Relaxed structures from a DFT study of the I2 stacking fault on (0001) in a random wurtzite Ga0.917B0.083N alloy

They can include metastable forms and reference structures, such as a clean host or a free molecule. Learned potentials proposed many of the starting structures, and made any amorphous part.

The alloy (B6Ga66N72), relaxed in r2SCAN:
144
Lattice="9.3906 -5.4217 0 0 10.8433 0 -1.5651 -0.9036 15.3187" pbc="T T T"
Ga 4.679 -2.716 0.349
Ga 7.806 -2.717 0.34
Ga 9.352 0.103 0.27
Ga 1.559 2.705 0.323
B 7.831 2.71 0.267
Ga 6.283 5.324 0.335
Ga 3.118 5.412 0.332
Ga 1.478 8.13 0.292
Ga 3.172 0.037 0.356
Ga 6.256 0.079 0.419
Ga 4.758 2.658 0.39
Ga -0.019 10.785 0.351
N 7.863 2.692 1.931
N -0.026 5.46 2.227
N 1.606 8.166 2.24
N 4.674 -2.71 2.284
N 7.789 -2.689 2.271
N 0.057 0.021 2.277
N 3.349 0.129 2.309
N 1.568 2.69 2.26
N 3.139 5.376 2.264
N 6.267 5.358 2.277
N 6.017 0.131 2.39
N 4.694 2.424 2.369
Ga 7.761 0.954 2.837
Ga 6.286 3.495 2.837
Ga -0.02 9.017 2.804
Ga 7.847 -4.525 2.917
Ga 6.215 -1.756 2.913
Ga 3.157 -1.711 2.939
Ga 1.669 0.884 2.943
B 4.631 0.866 2.896
Ga 3.165 3.545 2.898
Ga 0 3.63 2.867
Ga 1.575 6.346 2.898
Ga 4.7 6.31 2.903
N 4.479 0.784 4.66
N -0.019 9.027 4.729
N 6.274 -1.813 4.834
N 7.803 0.93 4.787
N 0.039 3.591 4.797
N 3.139 3.623 4.817
N 6.271 3.559 4.79
N 1.581 6.392 4.841
N 4.69 6.365 4.833
N 7.896 -4.542 4.856
N 3.112 -1.547 4.907
N 1.782 0.76 4.898
B 3.126 0.009 5.377
Ga 6.173 0.028 5.364
Ga 1.611 2.648 5.434
Ga 4.669 2.622 5.39
Ga 0 5.42 5.431
Ga 6.267 5.403 5.43
Ga 7.852 -2.711 5.471
Ga 4.664 -2.639 5.464
Ga 0.086 -0.067 5.494
Ga 7.869 2.731 5.498
Ga 3.128 5.426 5.472
Ga 1.542 8.228 5.485
N 3.157 0.036 7.069
N 6.291 0.042 7.308
N 1.555 2.667 7.341
N 4.72 2.726 7.35
N 4.657 -2.687 7.393
N 7.861 -2.743 7.409
N 0.005 5.392 7.362
N 3.087 5.435 7.41
N 6.252 5.417 7.36
N 0.033 -0.252 7.471
N 8.056 2.849 7.452
N 1.339 8.276 7.453
Ga 3.061 -1.726 7.927
Ga 4.69 0.892 7.931
Ga 7.856 -4.593 8
Ga 6.277 -1.782 7.995
Ga 1.593 0.867 7.983
Ga 7.871 0.953 7.97
Ga 3.094 3.585 8.036
Ga 6.323 3.611 8.005
Ga 4.684 6.327 8.013
Ga 1.506 6.392 8.014
B 0.005 9.049 8.007
Ga 0.049 3.592 8.067
N -0.01 9.065 9.671
N 7.805 -4.534 9.924
N 6.308 -1.79 9.936
N 3.117 -1.72 9.876
N 4.715 0.89 9.88
N 7.856 0.874 9.879
N 6.233 3.58 9.938
N 1.527 6.339 9.945
N 4.655 6.296 9.949
N 1.578 1.152 9.976
N 0.219 3.51 10.034
N 2.901 3.486 10
Ga 4.689 -2.688 10.529
Ga 0.032 0.025 10.475
B 1.554 2.728 10.545
Ga 4.621 2.691 10.546
Ga 7.856 2.679 10.533
Ga 1.541 8.182 10.477
Ga 7.89 -2.731 10.557
Ga 6.302 0.033 10.591
Ga 3.126 0.089 10.572
Ga -0.013 5.402 10.626
Ga 3.058 5.369 10.561
Ga 6.245 5.392 10.58
N 1.524 2.734 12.205
N -0.001 -0.053 12.42
N 1.568 8.161 12.423
N 4.723 -2.692 12.466
N 7.809 -2.729 12.482
N 3.212 0.038 12.506
N 7.839 2.464 12.525
N 4.678 2.708 12.468
N 6.258 5.336 12.516
N 3.059 5.422 12.49
N 6.481 0.141 12.557
N -0.256 5.564 12.596
Ga 1.569 0.936 13.02
Ga 7.824 -4.55 13.094
Ga 3.142 -1.793 13.098
Ga 6.289 -1.747 13.121
B 7.777 0.939 13.095
Ga 6.29 3.492 13.142
Ga 3.079 3.581 13.059
Ga -0.029 3.657 13.05
Ga 4.676 6.304 13.102
Ga 1.473 6.355 13.099
Ga -0.019 8.984 13.108
Ga 4.807 0.936 13.175
N 7.635 1.031 14.861
N 7.806 -4.56 15.024
N 0.03 -1.785 15.039
N 3.164 -1.785 15.029
N 1.598 0.934 14.97
N -0.028 3.627 14.991
N 3.107 3.56 15.021
N 1.525 6.333 15.025
N 4.685 6.265 15.037
N 6.223 -1.79 15.062
N 4.925 1.03 15.121
N 6.272 3.348 15.101

The alloy (B6Ga66N72), relaxed in r2SCAN:
144
Lattice="9.3906 -5.4217 0 0 10.8433 0 0 1.8072 15.3196" pbc="T T T"
Ga 9.389 0.027 0.245
Ga 3.069 0.029 0.326
Ga 1.557 2.663 0.328
Ga 3.128 5.414 0.326
Ga 4.674 8.12 0.345
Ga 1.474 8.187 0.287
B 0.005 10.844 0.34
Ga 7.858 -2.797 0.359
Ga 6.25 -0.018 0.353
Ga 4.744 2.73 0.359
Ga 7.859 2.766 0.353
Ga 6.327 5.358 0.388
N 9.39 5.425 1.98
N 9.357 0.045 2.201
N 1.499 8.154 2.234
N 7.825 -2.76 2.295
N 3.172 0.049 2.262
N 6.234 -0.002 2.286
N 1.624 2.74 2.259
N 4.914 2.831 2.309
N 3.127 5.398 2.261
N 4.689 8.088 2.275
N 7.592 2.834 2.355
N 6.251 5.131 2.367
Ga 1.532 0.898 2.81
Ga 9.303 3.671 2.848
Ga 6.253 -1.818 2.911
Ga 7.784 0.956 2.891
Ga 0.021 3.629 2.89
Ga 3.236 3.594 2.942
B 6.197 3.576 2.873
Ga 7.828 6.22 2.859
Ga 1.556 6.331 2.87
Ga 4.722 6.253 2.9
Ga 3.117 9.056 2.89
Ga 4.727 1.002 2.956
N 1.541 0.901 4.731
N 6.046 3.493 4.662
N 6.248 -1.763 4.839
N 7.842 0.898 4.817
N 0.07 3.601 4.836
N 9.36 3.644 4.795
N 1.601 6.3 4.797
N 4.702 6.334 4.818
N 7.827 6.276 4.804
N 3.135 9.104 4.834
N 4.678 1.165 4.916
N 3.348 3.471 4.898
Ga 7.832 -2.721 5.426
B 4.693 2.72 5.381
Ga 7.734 2.735 5.368
Ga 6.229 5.331 5.397
Ga 3.174 5.359 5.435
Ga 1.558 8.13 5.432
Ga 3.101 0.098 5.483
Ga 6.233 0.076 5.465
Ga 1.647 2.651 5.49
Ga 0.023 5.423 5.47
Ga 4.685 8.139 5.47
Ga 0.038 10.869 5.5
N 4.723 2.748 7.075
N 7.855 2.747 7.313
N 3.122 5.379 7.341
N 7.819 -2.712 7.356
N 6.225 0.027 7.393
N 2.902 0.145 7.45
N 0.035 5.389 7.406
N 6.286 5.436 7.356
N 1.57 8.102 7.364
N 4.65 8.147 7.408
N 1.597 2.46 7.465
N 0.229 10.983 7.453
Ga 4.623 0.982 7.927
Ga 6.257 3.604 7.939
Ga 6.249 -1.804 8.006
B 1.568 0.917 8.005
Ga 7.845 0.925 8.004
Ga 0.033 3.54 7.997
Ga 3.156 3.579 7.98
Ga 4.662 6.297 8.04
Ga 7.889 6.325 8.006
Ga 0.044 9.086 7.968
Ga 3.071 9.106 8.013
Ga 1.615 6.3 8.067
N 1.554 0.935 9.671
N 6.223 -1.834 9.939
N 9.379 -1.826 9.916
N 7.88 0.908 9.948
N 4.676 0.981 9.877
N 6.286 3.602 9.891
N 7.805 6.298 9.94
N 0.034 9.005 9.876
N 3.097 9.056 9.944
N 3.143 3.862 9.97
N 1.789 6.212 10.033
N 4.478 6.197 10.006
Ga 6.25 0.019 10.532
Ga 3.092 0.053 10.493
Ga 1.599 2.734 10.482
B 3.131 5.434 10.543
Ga 0.031 10.809 10.538
Ga 7.815 -2.726 10.572
Ga 7.876 2.735 10.591
Ga 4.685 2.795 10.554
Ga 0.074 5.384 10.573
Ga 6.204 5.408 10.561
Ga 1.56 8.104 10.608
Ga 4.628 8.088 10.557
N 3.113 5.441 12.2
N 1.57 2.658 12.428
N 7.825 -2.76 12.497
N 3.088 0.039 12.452
N 6.273 0.018 12.471
N 4.759 2.737 12.475
N 0.003 5.36 12.506
N 6.286 5.433 12.5
N 4.627 8.152 12.485
N 0.01 10.584 12.527
N 8.057 2.825 12.555
N 1.33 8.247 12.56
Ga 3.142 3.648 13.024
Ga 1.556 6.348 13.036
Ga 4.667 6.313 13.045
Ga 6.243 -1.824 13.119
Ga 4.682 0.915 13.09
Ga 7.866 0.933 13.105
Ga 6.358 3.621 13.122
B 9.384 3.609 13.088
Ga 3.03 9.066 13.099
Ga 1.494 0.869 13.151
Ga 0.01 3.54 13.156
Ga 7.898 6.269 13.157
N 9.366 3.628 14.77
N 7.823 0.844 15.035
N 4.649 0.904 15.023
N 6.308 3.622 15.043
N 3.165 3.651 14.984
N 1.571 6.285 14.975
N 4.72 6.33 14.989
N 3.074 9.067 15.031
N 1.345 1.045 15.11
N 0.016 3.356 15.119
N 8.059 6.443 15.121
N 6.25 8.991 15.066

The alloy (B6Ga66N72), relaxed in r2SCAN:
144
Lattice="9.3906 -5.4217 0 0 10.8433 0 1.5651 -0.9036 15.3208" pbc="T T T"
Ga 7.812 -2.724 0.344
Ga 3.112 -0.04 0.321
Ga 9.396 0.112 0.326
Ga 1.547 2.709 0.326
Ga 4.68 2.696 0.321
Ga 6.237 5.393 0.32
Ga 3.074 5.496 0.338
B 1.565 8.135 0.258
Ga 4.638 8.151 0.347
Ga 6.311 0.018 0.382
Ga 7.93 2.634 0.353
Ga 9.419 5.329 0.366
N 1.53 8.117 1.927
N 4.731 -2.67 2.277
N 7.795 -2.711 2.28
N 3.176 0.025 2.255
N 6.475 0.12 2.322
N 9.144 0.138 2.34
N 7.823 2.417 2.349
N 1.524 2.735 2.259
N 4.681 2.682 2.259
N 6.253 5.371 2.257
N 9.388 5.367 2.298
N 3.086 5.451 2.271
Ga 1.474 6.378 2.837
Ga 3.077 9.017 2.788
Ga 9.339 -1.745 2.889
Ga 1.58 0.902 2.917
Ga 4.792 0.877 2.942
B 7.763 0.868 2.871
Ga 6.289 3.533 2.882
Ga 9.386 3.502 2.852
Ga 3.121 3.618 2.885
Ga 4.697 6.342 2.911
Ga 7.815 6.312 2.903
Ga 6.288 -1.71 2.96
N 7.611 0.783 4.664
N 3.099 9.028 4.717
N 7.814 -4.476 4.834
N 9.403 -1.809 4.817
N 3.166 3.586 4.809
N 6.267 3.618 4.806
N 9.391 3.562 4.801
N 1.532 6.354 4.788
N 4.707 6.39 4.848
N 6.243 -1.548 4.919
N 4.91 0.756 4.898
N 1.632 0.882 4.856
B 6.258 0.009 5.381
Ga 9.298 0.027 5.368
Ga 4.742 2.645 5.434
Ga 7.792 2.619 5.397
Ga 3.122 5.42 5.429
Ga 9.392 5.406 5.431
Ga 4.663 -2.613 5.477
Ga 7.798 -2.638 5.464
Ga 3.211 -0.068 5.492
Ga 1.583 2.711 5.472
Ga 6.256 5.421 5.471
Ga 1.601 8.154 5.498
N 6.288 0.039 7.075
N 9.422 0.04 7.312
N 4.689 2.666 7.341
N 7.794 -2.686 7.394
N 4.467 -2.565 7.445
N 1.599 2.678 7.41
N 7.849 2.726 7.358
N 3.134 5.392 7.361
N 6.219 5.434 7.407
N 9.382 5.42 7.363
N 3.162 -0.253 7.467
N 1.795 8.271 7.452
Ga 6.191 -1.728 7.919
Ga 7.825 0.891 7.94
B 3.136 -1.795 8.004
Ga 9.411 -1.779 8.004
Ga 1.599 0.828 8
Ga 4.72 0.866 7.983
Ga 6.224 3.588 8.042
Ga 9.454 3.612 8.007
Ga 7.812 6.329 8.013
Ga 1.61 6.375 7.97
Ga 4.638 6.394 8.004
Ga 3.181 3.591 8.06
N 3.126 -1.781 9.67
N 9.451 -1.785 9.947
N 6.251 -1.723 9.865
N 1.555 0.885 9.923
N 7.857 0.888 9.893
N 9.37 3.583 9.942
N 1.606 6.296 9.88
N 4.666 6.346 9.931
N 7.784 6.302 9.95
N 4.702 1.15 9.977
N 3.357 3.508 10.026
N 6.033 3.492 10.009
Ga 4.678 -2.66 10.48
Ga 7.825 -2.679 10.528
Ga 3.161 0.01 10.49
B 4.684 2.726 10.545
Ga 7.755 2.696 10.546
Ga 1.604 8.1 10.533
Ga 9.453 0.038 10.613
Ga 6.252 0.085 10.554
Ga 1.645 2.687 10.557
Ga 3.137 5.397 10.606
Ga 6.185 5.383 10.57
Ga 9.378 5.403 10.57
N 4.655 2.727 12.207
N 4.711 -2.678 12.426
N 3.12 -0.095 12.447
N 7.869 -2.67 12.464
N 6.324 0.032 12.474
N 1.577 2.678 12.48
N 7.81 2.716 12.471
N 9.382 5.36 12.498
N 6.173 5.451 12.509
N 1.592 7.878 12.526
N 9.657 0.15 12.601
N 2.919 5.553 12.558
Ga 4.686 0.921 13.012
Ga 6.203 3.601 13.045
Ga 6.283 -1.784 13.1
Ga 9.457 -1.749 13.111
Ga 1.567 0.86 13.105
Ga 7.92 0.92 13.126
Ga 9.424 3.521 13.119
Ga 3.112 3.657 13.063
Ga 7.806 6.328 13.094
B 1.634 6.355 13.095
Ga 4.587 6.383 13.144
Ga 3.113 8.932 13.147
N 1.775 6.445 14.876
N 6.295 -1.784 15.041
N 9.428 -1.797 15.034
N 1.562 0.834 15.041
N 4.667 0.884 14.963
N 7.862 0.914 15.042
N 3.112 3.625 15.017
N 6.19 3.625 14.994
N 7.778 6.321 15.025
N 9.389 3.559 15.063
N 4.477 6.475 15.1
N 3.14 8.782 15.1

The alloy (B6Ga66N72), relaxed in r2SCAN:
144
Lattice="9.3906 -5.4217 0 0 10.8433 0 0 -1.8072 15.3269" pbc="T T T"
Ga 1.481 6.39 0.244
Ga 7.877 -4.578 0.331
Ga 1.555 0.822 0.335
Ga 0.025 3.615 0.318
Ga 3.143 3.613 0.322
Ga 6.326 3.624 0.322
B 9.364 3.583 0.255
Ga 4.691 6.348 0.339
Ga 3.051 9.024 0.335
Ga 6.262 -1.752 0.388
Ga 4.722 0.877 0.377
Ga 7.84 0.959 0.358
N 9.343 3.543 1.935
N 3.114 -1.817 2.248
N 0.014 3.598 2.249
N 6.261 3.638 2.249
N 1.485 6.295 2.197
N 7.837 -4.502 2.263
N 1.646 0.849 2.277
N 4.908 0.767 2.346
N 3.165 3.597 2.252
N 4.693 6.404 2.291
N 6.25 -1.556 2.354
N 7.577 0.759 2.369
Ga 0.023 -0.076 2.819
Ga 7.802 2.652 2.834
Ga 1.509 8.126 2.779
Ga 7.804 -2.663 2.889
B 6.203 -0.031 2.886
Ga 9.3 -0.016 2.902
Ga 1.584 2.683 2.879
Ga 4.744 2.66 2.887
Ga 3.104 5.448 2.88
Ga 6.253 5.446 2.902
Ga 4.707 -2.602 2.956
Ga 3.238 -0.048 2.955
N 6.058 -0.111 4.661
N 1.54 8.14 4.709
N 7.835 -2.723 4.815
N 0.064 -0.054 4.788
N 9.362 0.002 4.837
N 1.605 2.67 4.805
N 4.701 2.723 4.807
N 7.828 2.688 4.787
N 3.124 5.488 4.829
N 6.244 5.471 4.832
N 4.676 -2.448 4.921
N 3.348 -0.144 4.909
B 4.687 -0.895 5.388
Ga 7.727 -0.889 5.384
Ga 3.183 1.74 5.44
Ga 6.235 1.727 5.388
Ga 0.02 1.779 5.441
Ga 1.563 4.499 5.446
Ga 7.825 4.515 5.429
Ga 6.226 -3.537 5.466
Ga 1.645 -0.966 5.489
Ga 4.681 4.53 5.463
Ga 0.035 7.254 5.475
Ga 3.094 7.328 5.475
N 4.722 -0.867 7.077
N 7.85 -0.872 7.321
N 3.127 1.762 7.344
N 6.287 1.823 7.349
N 6.223 -3.589 7.393
N 0.036 1.763 7.39
N 1.575 4.481 7.373
N 4.652 4.533 7.404
N 7.818 4.522 7.357
N 0.229 7.368 7.44
N 2.9 7.372 7.444
N 1.595 -1.154 7.464
Ga 4.623 -2.633 7.923
Ga 6.255 -0.01 7.938
Ga 7.846 -2.694 7.996
Ga 0.033 -0.078 8.004
Ga 3.155 -0.038 7.982
Ga 4.663 2.685 8.038
Ga 7.889 2.713 7.996
Ga 6.248 5.426 8.009
Ga 0.044 5.469 7.956
Ga 3.072 5.49 8.013
B 1.568 8.145 7.997
Ga 1.615 2.679 8.062
N 1.556 8.163 9.662
N 9.379 -5.439 9.926
N 7.879 -2.695 9.938
N 4.678 -2.63 9.872
N 6.282 -0.012 9.889
N 7.8 2.686 9.93
N 0.035 5.388 9.867
N 3.1 5.44 9.944
N 6.226 5.401 9.944
N 3.137 0.248 9.975
N 1.792 2.603 10.031
N 4.473 2.585 10.006
Ga 6.256 -3.586 10.532
Ga 1.599 -0.888 10.491
B 3.127 1.818 10.545
Ga 0.031 7.197 10.505
Ga 3.098 7.282 10.484
Ga 7.875 -0.87 10.589
Ga 4.681 -0.819 10.556
Ga 0.074 1.786 10.554
Ga 6.196 1.794 10.551
Ga 1.561 4.496 10.609
Ga 4.634 4.475 10.559
Ga 7.813 4.499 10.579
N 3.106 1.823 12.214
N 1.562 -0.986 12.446
N 3.106 7.263 12.436
N 6.293 -3.57 12.473
N 4.751 -0.88 12.475
N 0.001 1.79 12.473
N 6.268 1.815 12.481
N 4.648 4.544 12.486
N 7.829 4.456 12.514
N 0.007 6.97 12.478
N 8.061 -0.75 12.568
N 1.324 4.663 12.575
Ga 3.13 0.013 13.044
Ga 1.553 2.752 13.042
Ga 4.687 -2.699 13.099
Ga 7.882 -2.639 13.116
Ga 0.014 -0.025 13.102
Ga 6.337 0.014 13.128
B 9.378 0.056 13.051
Ga 7.892 2.611 13.135
Ga 4.664 2.703 13.051
Ga 6.261 5.435 13.124
Ga 3.052 5.455 13.096
Ga 1.493 8.037 13.146
N 9.352 0.232 14.908
N 4.647 -2.728 15.028
N 7.845 -2.669 15.043
N 0.028 -0.011 15.03
N 3.129 -0.034 15.011
N 6.254 0.001 15.044
N 1.584 2.731 14.976
N 4.728 2.715 15
N 3.117 5.422 15.016
N 6.298 -5.41 15.07
N 8.047 2.578 15.086
N 1.326 7.983 15.096

The alloy (B6Ga66N72), relaxed in r2SCAN:
144
Lattice="9.3906 -5.4217 0 0 10.8433 0 1.5651 0.9036 15.4314" pbc="T T T"
Ga 7.896 1.037 0.238
Ga 1.525 6.408 0.2
Ga 6.274 -1.77 0.312
Ga 1.505 0.831 0.274
Ga 4.683 0.903 0.272
Ga 0.035 3.633 0.285
Ga 3.162 3.594 0.301
Ga 6.372 3.58 0.276
Ga 4.719 6.32 0.275
Ga 7.893 6.262 0.271
Ga 3.046 9.002 0.296
N 1.56 6.332 2.148
N 9.416 -1.772 2.224
N 1.512 0.842 2.207
N 4.692 0.904 2.204
N 7.849 1.193 2.223
N 6.516 3.485 2.242
N 3.223 3.573 2.248
N 4.738 6.315 2.215
N 7.838 6.328 2.199
N 3.056 9.011 2.22
N 6.28 -1.707 2.262
N 9.122 3.45 2.385
B 7.866 2.73 2.497
Ga 3.136 5.421 2.834
Ga 7.836 -2.694 2.866
Ga 3.118 -0.01 2.851
Ga 9.374 0.075 2.851
Ga 6.303 0.151 2.934
Ga 1.596 2.68 2.88
Ga 4.84 2.67 2.939
Ga 9.323 5.298 2.876
Ga 6.318 5.368 2.861
Ga 1.433 8.121 2.868
Ga 4.692 8.163 2.877
N 7.811 -2.675 4.804
N 3.117 -0.002 4.761
N 9.388 -0.002 4.781
N 1.621 2.674 4.828
N 3.149 5.394 4.769
N 6.255 5.421 4.784
N 9.353 5.368 4.833
N 1.509 8.126 4.825
N 4.691 8.194 4.823
N 6.245 0.257 4.916
N 4.904 2.573 4.908
N 7.548 2.562 4.982
Ga 9.38 -3.635 5.436
Ga 9.254 1.822 5.416
Ga 7.76 4.404 5.445
Ga 1.57 4.511 5.444
Ga 4.726 4.453 5.427
Ga 3.111 7.218 5.431
Ga 4.68 -0.81 5.492
Ga 7.787 -0.833 5.453
Ga 3.213 1.751 5.505
B 6.286 1.839 5.466
Ga 6.247 7.229 5.451
Ga 1.585 9.952 5.484
N 6.23 1.817 7.174
N 4.677 4.472 7.344
N 9.371 -3.61 7.369
N 7.782 -0.882 7.393
N 9.417 1.826 7.366
N 1.59 4.48 7.396
N 7.829 4.543 7.413
N 3.135 7.189 7.368
N 6.21 7.241 7.4
N 4.46 -0.771 7.463
N 3.143 1.556 7.481
N 1.784 10.073 7.458
Ga 7.8 2.688 7.942
Ga 7.801 -2.707 8.016
B 3.127 0.01 8.003
Ga 9.401 0.01 8.018
Ga 6.178 0.059 7.961
Ga 1.586 2.637 8.004
Ga 4.696 2.674 8.014
Ga 9.441 5.423 8.008
Ga 1.605 8.171 7.967
Ga 4.631 8.192 8.014
Ga 3.169 5.391 8.065
Ga 6.208 5.397 8.054
N 3.126 0.031 9.679
N 6.247 0.068 9.912
N 1.549 2.701 9.936
N 7.841 2.69 9.914
N 1.605 8.092 9.882
N 7.781 -2.732 9.961
N 9.439 0.004 9.966
N 4.695 2.965 10.009
N 3.352 5.31 10.047
N 6.024 5.295 10.027
N 9.361 5.399 9.951
N 4.667 8.142 9.954
Ga 4.667 -0.862 10.493
Ga 3.156 1.829 10.496
Ga 7.75 4.499 10.545
Ga 1.598 9.907 10.488
Ga 9.375 -3.626 10.578
Ga 7.821 -0.88 10.569
Ga 9.437 1.836 10.592
Ga 6.24 1.886 10.577
Ga 1.638 4.5 10.579
B 4.686 4.531 10.564
Ga 3.131 7.198 10.616
Ga 6.196 7.178 10.582
N 4.669 4.541 12.253
N 9.396 -3.665 12.518
N 4.69 -0.88 12.453
N 7.867 -0.856 12.52
N 3.118 1.735 12.458
N 6.305 1.829 12.506
N 1.573 4.511 12.509
N 7.823 4.52 12.484
N 6.218 7.241 12.518
N 1.584 9.687 12.462
N 9.637 1.962 12.577
N 2.903 7.371 12.584
B 1.576 8.181 13.021
Ga 7.828 -2.703 13.148
Ga 3.085 -0.082 13.099
Ga 6.256 0.011 13.14
Ga 1.573 2.697 13.125
Ga 4.682 2.733 13.065
Ga 7.902 2.721 13.132
Ga 9.441 5.332 13.073
Ga 6.235 5.401 13.094
Ga 3.126 5.466 13.091
Ga 4.628 8.16 13.122
Ga 9.456 0.081 13.16
N 1.575 8.395 14.834
N 4.647 2.678 15.027
N 3.17 5.455 15.041
N 4.715 8.127 15.047
N 7.879 -2.72 15.088
N 6.202 -0.022 15.081
N 9.428 0.084 15.108
N 1.573 2.724 15.053
N 7.823 2.698 15.05
N 9.652 5.264 15.055
N 6.332 5.388 15.064
N 2.875 10.677 15.085
B 1.564 9.904 15.182

The alloy (B6Ga66N72), relaxed in r2SCAN:
144
Lattice="9.3906 -5.4217 0 0 10.8433 0 -1.5651 0.9036 15.3186" pbc="T T T"
Ga 6.274 -1.793 0.335
Ga 1.523 0.839 0.312
Ga 7.902 0.982 0.274
Ga 0.037 3.6 0.343
Ga 7.843 6.248 0.323
Ga 4.692 6.33 0.318
Ga 1.514 6.403 0.255
B -0.027 9.012 0.258
Ga 4.674 0.955 0.383
Ga 3.168 3.583 0.383
Ga 6.265 3.575 0.409
Ga 3.051 9.061 0.369
N -0.045 8.974 1.933
N 1.562 0.877 2.232
N 7.854 0.901 2.215
N 1.582 6.313 2.207
N 6.277 -1.777 2.27
N 3.134 -1.725 2.305
N 3.34 3.471 2.345
N 0.079 3.565 2.29
N 4.691 6.336 2.252
N 7.774 6.267 2.252
N 4.682 1.157 2.355
N 6.005 3.466 2.391
Ga 7.776 2.712 2.83
Ga 1.531 8.155 2.823
Ga -0.012 10.768 2.776
Ga 4.695 -2.69 2.897
Ga 7.851 -2.745 2.904
Ga 6.253 0.068 2.875
Ga 1.669 2.65 2.947
B 4.633 2.674 2.904
Ga 6.199 5.346 2.923
Ga 0.019 5.404 2.873
Ga 3.154 5.371 2.867
Ga 3.152 0.107 2.968
N 4.491 2.598 4.661
N 0 10.813 4.707
N 4.685 -2.663 4.83
N 7.893 -2.749 4.85
N 6.282 -0.002 4.805
N 7.82 2.725 4.78
N 0.039 5.384 4.799
N 3.124 5.429 4.793
N 1.555 8.197 4.786
N 3.119 0.258 4.927
N 1.784 2.556 4.904
N 6.242 5.385 4.853
B 3.124 1.809 5.389
Ga 6.179 1.835 5.361
Ga 1.609 4.444 5.432
Ga 4.646 4.431 5.409
Ga 0.004 7.214 5.43
Ga 3.111 7.24 5.444
Ga 7.85 -0.915 5.463
Ga 1.547 -0.822 5.482
Ga 4.676 -0.824 5.463
Ga 0.086 1.723 5.485
Ga 7.868 4.537 5.476
Ga 6.257 7.226 5.453
N 3.158 1.844 7.076
N 6.292 1.85 7.304
N 1.556 4.472 7.338
N 6.249 -3.608 7.375
N 4.664 -0.874 7.392
N 7.86 -0.936 7.405
N 1.341 -0.764 7.447
N 4.709 4.533 7.362
N 8.056 4.655 7.439
N 0.01 7.198 7.36
N 3.082 7.248 7.391
N 0.031 1.55 7.461
Ga 3.061 0.078 7.922
Ga 4.692 2.698 7.938
Ga 7.861 -2.785 8.001
B 0.004 0.011 7.998
Ga 6.281 0.028 8
Ga 1.589 2.673 7.979
Ga 7.874 2.76 7.961
Ga 3.089 5.399 8.036
Ga 6.321 5.42 7.992
Ga 4.677 8.141 8.012
Ga 1.506 8.201 8.014
Ga 0.051 5.398 8.061
N -0.009 0.029 9.662
N 7.813 -2.725 9.924
N 6.313 0.02 9.943
N 3.113 0.082 9.87
N 4.719 2.696 9.889
N 7.863 2.676 9.871
N 6.234 5.392 9.925
N 4.656 8.114 9.948
N 1.533 8.153 9.945
N 1.57 2.96 9.971
N 0.228 5.319 10.027
N 2.905 5.297 10.001
Ga 4.688 -0.87 10.535
Ga 1.535 -0.848 10.486
Ga 0.03 1.822 10.484
B 1.558 4.535 10.542
Ga 4.629 4.504 10.544
Ga 7.855 4.487 10.51
Ga 7.904 -0.921 10.552
Ga 6.313 1.845 10.602
Ga 3.115 1.893 10.553
Ga -0.003 7.207 10.621
Ga 3.063 7.183 10.558
Ga 6.248 7.204 10.569
N 1.537 4.539 12.207
N 1.547 -0.86 12.441
N -0.014 1.726 12.436
N 4.721 -0.855 12.478
N 7.838 -0.917 12.473
N 3.177 1.837 12.472
N 7.831 4.267 12.482
N 4.697 4.524 12.472
N 3.072 7.245 12.483
N 6.262 7.153 12.502
N 6.497 1.963 12.578
N -0.229 7.372 12.587
Ga 1.55 2.733 13.021
Ga 7.826 -2.735 13.089
Ga 3.12 0.029 13.118
Ga 6.324 0.067 13.11
Ga 4.765 2.727 13.124
B 7.829 2.781 13.085
Ga 6.311 5.31 13.149
Ga 3.096 5.402 13.051
Ga -0.001 5.462 13.066
Ga 4.691 8.133 13.09
Ga 1.492 8.178 13.1
Ga -0.074 10.754 13.141
N 7.826 2.949 14.849
N 7.814 -2.724 15.015
N 6.3 0.031 15.037
N 1.523 2.693 14.97
N 4.692 2.699 15.04
N 0.046 5.436 15.019
N 3.156 5.402 15
N 4.719 8.117 15.017
N 1.57 8.169 15.024
N 3.086 0.027 15.066
N 6.441 5.255 15.117
N -0.248 10.705 15.091
